Relaxed crystal structures

Zr3NbC4 (R-3m), relaxed in PBEsol:
{"group": "R-3m", "cell": {"a": 3.259, "c": 31.966}, "sites": [["Zr", "3a", 0, 0, 0], ["Zr", "6c", 0, 0, 0.2487], ["Nb", "3b", 0, 0, 0.5], ["C", "6c", 0, 0, 0.1277], ["C", "6c", 0, 0, 0.3759]]}
